Relaxed structures: Pbcn Rh2O3(100) on P4/nmm SnO(001)

1 cell of Rh2O3(100) on 2 of SnO(001), with [001] along [110]; the film is strained by +3.7% and −0.2% in the plane and −1.1% along its normal. The learned potential PET-MAD placed the film on the substrate, for up to three pairs of terminations. DFT then relaxed up to 6 Å on each side of the interface, with the rest of the substrate held and the rest of the film rigid, and the same atoms of each slab alone.

The interface (62 O, 28 Rh and 20 Sn atoms), relaxed in r2SCAN+rVV10:
110
Lattice="3.7972 3.7972 0 -3.7972 3.7972 0 0 0 60.48" pbc="T T F"
Sn -0.005 1.901 6.568
Sn -0.005 5.698 6.568
O 1.893 1.902 7.73
O -0.006 3.801 7.73
O 3.792 3.801 7.73
O 1.893 5.699 7.73
Sn -1.903 3.8 8.882
Sn 1.894 3.801 8.882
Sn 0 1.899 11.473
Sn 0 5.696 11.473
O 0 0 12.625
O -1.899 1.899 12.625
O 1.899 1.899 12.625
O 0 3.797 12.625
Sn -1.899 3.797 13.777
Sn 1.899 3.797 13.777
Sn 0 1.899 16.244
Sn 0 5.696 16.244
O 0 0 17.396
O -1.899 1.899 17.396
O 1.899 1.899 17.396
O 0 3.797 17.396
Sn -1.899 3.797 18.547
Sn 1.899 3.797 18.547
Sn 0 1.899 21.015
Sn 0 5.696 21.015
O 0 0 22.166
O -1.899 1.899 22.166
O 1.899 1.899 22.166
O 0 3.797 22.166
Sn -1.899 3.797 23.318
Sn 1.899 3.797 23.318
Sn 0.014 1.862 25.833
Sn -0.037 5.71 25.833
O -0.013 3.783 26.91
O 1.885 5.681 26.91
O 3.775 3.794 27.056
O -1.902 5.674 27.057
Sn -1.858 3.763 28.104
Sn 1.864 3.837 28.105
O 0.838 1.616 30.278
O -0.284 6.536 30.277
Rh 1.644 3.443 30.571
Rh -2.254 3.544 30.57
O -0.355 3.794 31.271
O 1.894 5.343 31.271
Rh -0.076 1.85 32.076
Rh -0.051 5.622 32.075
O 1.859 2.641 32.455
O -3.058 3.758 32.455
O -1.18 1.859 33.833
O -0.043 4.517 33.83
Rh -1.963 3.734 34.161
Rh 1.834 3.737 34.162
O 1.552 1.904 34.922
O 0.001 7.252 34.925
Rh -0.283 1.624 35.678
Rh -0.283 5.411 35.675
O -1.082 3.502 35.993
O 1.593 4.613 35.994
O 0.817 1.603 37.418
O -0.304 6.512 37.416
Rh -2.182 3.521 37.732
Rh 1.615 3.511 37.735
O -0.35 3.798 38.497
O 1.897 5.351 38.495
Rh -0.069 1.83 39.261
Rh -0.067 5.636 39.259
O 1.854 2.636 39.577
O -3.067 3.749 39.577
O -1.167 1.852 41
O -0.047 4.535 40.999
Rh -1.969 3.729 41.316
Rh 1.832 3.738 41.316
O 1.547 1.902 42.077
O -0.003 7.251 42.082
Rh -0.283 1.624 42.844
Rh -0.283 5.411 42.841
O -1.082 3.502 43.158
O 1.593 4.613 43.16
O 0.817 1.603 44.583
O -0.304 6.512 44.582
Rh -2.182 3.521 44.897
Rh 1.615 3.511 44.9
O -0.35 3.798 45.663
O 1.897 5.351 45.661
Rh -0.069 1.83 46.426
Rh -0.067 5.636 46.424
O 1.854 2.636 46.742
O -3.067 3.749 46.743
O -1.167 1.852 48.165
O -0.047 4.535 48.164
Rh -1.969 3.729 48.481
Rh 1.832 3.738 48.482
O 1.549 1.897 49.241
O -0.009 7.25 49.244
Rh -0.296 1.622 50.001
Rh -0.28 5.401 49.999
O -1.071 3.496 50.328
O 1.595 4.631 50.331
O 0.795 1.584 51.733
O -0.316 6.495 51.735
Rh -2.165 3.499 52.095
Rh 1.597 3.535 52.098
O -0.346 3.816 52.916
O 1.909 5.355 52.919
Rh 0.028 1.797 53.545
Rh -0.106 5.728 53.548
O 1.834 2.582 53.878
O -3.116 3.738 53.876

The strained slab of Pbcn Rh2O3(100) alone (42 O and 28 Rh atoms), relaxed in r2SCAN+rVV10:
70
Lattice="3.7972 3.7972 0 -3.7972 3.7972 0 0 0 38.4" pbc="T T F"
O 0.855 1.604 7.422
O -0.298 6.555 7.421
Rh 1.641 3.4 7.755
Rh -2.299 3.543 7.756
O -0.38 3.775 8.394
O 1.872 5.319 8.393
Rh -0.104 1.845 9.199
Rh -0.058 5.596 9.198
O 1.848 2.638 9.561
O -3.063 3.75 9.561
O -1.201 1.851 10.957
O -0.052 4.497 10.955
Rh -1.968 3.721 11.279
Rh 1.82 3.734 11.281
O 1.54 1.894 12.036
O -0.009 7.24 12.039
Rh -0.297 1.611 12.799
Rh -0.296 5.397 12.796
O -1.096 3.488 13.113
O 1.579 4.6 13.115
O 0.803 1.59 14.538
O -0.318 6.498 14.537
Rh -2.196 3.508 14.852
Rh 1.601 3.498 14.855
O -0.364 3.785 15.618
O 1.883 5.338 15.615
Rh -0.082 1.816 16.381
Rh -0.081 5.623 16.379
O 1.84 2.623 16.697
O -3.081 3.736 16.698
O -1.181 1.839 18.12
O -0.061 4.522 18.119
Rh -1.982 3.716 18.436
Rh 1.818 3.725 18.436
O 1.533 1.889 19.198
O -0.017 7.238 19.202
Rh -0.297 1.611 19.964
Rh -0.296 5.397 19.961
O -1.096 3.488 20.278
O 1.579 4.6 20.28
O 0.803 1.59 21.703
O -0.318 6.498 21.702
Rh -2.196 3.508 22.017
Rh 1.601 3.498 22.021
O -0.364 3.785 22.783
O 1.883 5.338 22.781
Rh -0.082 1.816 23.547
Rh -0.081 5.623 23.544
O 1.84 2.623 23.862
O -3.081 3.736 23.863
O -1.181 1.839 25.285
O -0.061 4.522 25.284
Rh -1.982 3.716 25.601
Rh 1.818 3.725 25.602
O 1.536 1.884 26.361
O -0.023 7.237 26.364
Rh -0.31 1.609 27.121
Rh -0.294 5.388 27.119
O -1.085 3.482 27.449
O 1.581 4.617 27.451
O 0.781 1.571 28.853
O -0.33 6.481 28.855
Rh -2.179 3.485 29.215
Rh 1.583 3.522 29.218
O -0.36 3.803 30.036
O 1.895 5.342 30.04
Rh 0.015 1.784 30.665
Rh -0.12 5.715 30.668
O 1.82 2.569 30.998
O -3.13 3.725 30.997
